Relaxed surfaces of CdZnAs4 (Pc)

Miller indices refer to the conventional cell with roughly a = 5.5 Å, b = 5.5 Å, c = 9.9 Å, beta = 91.0°. A slab's termination, or an adsorbate's site, needn't be the most stable one. Unless it was free, the lattice is the bulk crystal's, which may come from another functional.

A (001) slab (16 As, 4 Cd and 4 Zn atoms), relaxed in r2SCAN+rVV10 with the first 12 atoms held:
24
Lattice="5.5195 0 0 0 5.449 0 0 0 32.2902" pbc="T T F"
Zn 3.618 1.452 12.165
As 1.887 5.13 12.283
As 0.077 0.667 13.519
As 2.831 3.287 13.611
As 1.094 2.346 14.968
Cd 4.782 4.219 15.15
Zn 1.902 1.548 17.14
As 3.633 5.226 17.258
As 5.442 0.763 18.494
As 2.689 3.384 18.586
As 4.425 2.442 19.943
Cd 0.738 4.316 20.125
As 3.793 4.884 7.088
Zn 2.105 1.101 7.667
As 5.402 0.516 8.518
As 2.747 3.245 8.639
As 4.44 2.231 9.991
Cd 0.746 4.109 10.171
Zn 3.606 1.65 22.111
As 1.865 5.338 22.236
As 0.105 0.937 23.495
As 2.763 3.457 23.564
Cd 4.986 4.167 24.7
As 1.291 2.361 25.106

A (010) slab (16 As, 4 Cd and 4 Zn atoms), relaxed in r2SCAN+rVV10:
24
Lattice="5.449 0 0 0.1934 9.9498 0 0 0 27.1355" pbc="T T F"
As 2.176 4.763 7.844
Zn 4.109 6.049 8.051
As 0.747 6.385 9.067
As 3.48 3.529 9.507
Cd 1.459 8.506 10.496
As 4.894 0.372 10.841
As 5.07 5.035 10.755
Cd 1.665 3.436 11.438
As 3.617 8.674 11.941
As 0.586 1.384 12.708
Zn 4.351 6.447 12.71
As 2.51 5.008 13.448
As 2.414 0.033 13.688
Zn 4.254 1.472 14.426
As 0.683 6.359 14.427
As 3.52 3.699 15.194
Cd 1.762 8.411 15.697
As 4.991 5.347 16.294
As 4.974 0.06 16.381
Cd 1.362 3.531 16.64
As 3.577 8.504 17.628
As 0.65 1.41 18.068
Zn 4.013 1.074 19.084
As 2.273 9.738 19.292

A (011) slab (24 As, 6 Cd and 6 Zn atoms), relaxed in r2SCAN+rVV10 with the first 14 atoms held:
36
Lattice="5.449 0 0 0.1934 11.3782 0 0 0 28.4291" pbc="T T F"
Zn 4.094 0.508 11.586
Cd 1.52 8.711 12.017
As 2.452 11.004 12.976
Cd 1.423 3.645 13.139
As 4.976 5.467 13.061
As 0.416 1.245 13.157
As 0.513 7.426 14.044
As 3.297 4.694 14.653
As 3.394 10.66 15.152
As 4.879 1.042 15.339
As 2.355 6.722 15.513
Zn 4.191 8.369 15.5
Zn 4.094 3.186 16.413
Cd 1.326 0.011 16.843
As 2.665 8.648 8.005
As 4.818 2.83 8.053
Cd 1.457 6.451 8.084
As 0.539 9.93 8.217
Cd 1.159 0.963 8.695
As 0.334 4.593 9.336
As 3.293 2.022 9.809
As 3.392 8.065 10.268
As 5.138 9.786 10.474
As 2.331 4.032 10.693
Zn 4.094 5.76 10.724
As 2.337 2.264 17.87
Cd 1.3 6.272 17.896
As 4.915 8.172 17.877
As 0.432 3.824 18.02
As 0.47 10.108 18.88
As 3.103 7.521 19.394
Zn 3.855 11.102 19.852
As 3.069 2.071 20.153
Zn 4.126 5.556 20.195
As 5.137 3.428 20.309
As 2.17 9.402 20.573

A (102) slab (24 As, 6 Cd and 6 Zn atoms), relaxed in r2SCAN+rVV10 with the first 12 atoms held:
36
Lattice="5.5195 0 0 0 14.9004 0 0 0 23.339" pbc="T T F"
As 2.689 1.646 10.829
As 2.831 9.096 10.829
Zn 3.618 6.763 10.978
Zn 1.902 14.214 10.978
Cd 0.738 3.367 11.352
Cd 4.782 10.817 11.352
As 1.887 5.524 12.248
As 3.633 12.974 12.248
As 4.425 1.85 12.467
As 0.077 7.083 12.51
As 1.094 9.3 12.467
As 5.442 14.534 12.51
As 2.995 5.782 6.794
As 2.525 13.232 6.794
Zn 2.014 3.82 7.735
Zn 3.506 11.27 7.735
Cd 1.103 7.096 7.993
Cd 4.416 14.546 7.993
As 3.629 2.131 8.588
As 1.891 9.582 8.588
As 4.392 5.972 8.789
As 1.128 13.423 8.789
As 5.388 3.743 8.914
As 0.132 11.193 8.914
As 2.837 5.097 14.486
As 2.683 12.547 14.486
Zn 3.454 2.734 14.561
Zn 2.065 10.184 14.561
Cd 4.92 6.665 15.033
Cd 0.6 14.115 15.033
As 1.632 1.537 15.579
As 3.888 8.987 15.579
As 0.051 3.083 16.027
As 5.469 10.533 16.027
As 1.195 5.208 16.223
As 4.324 12.658 16.223
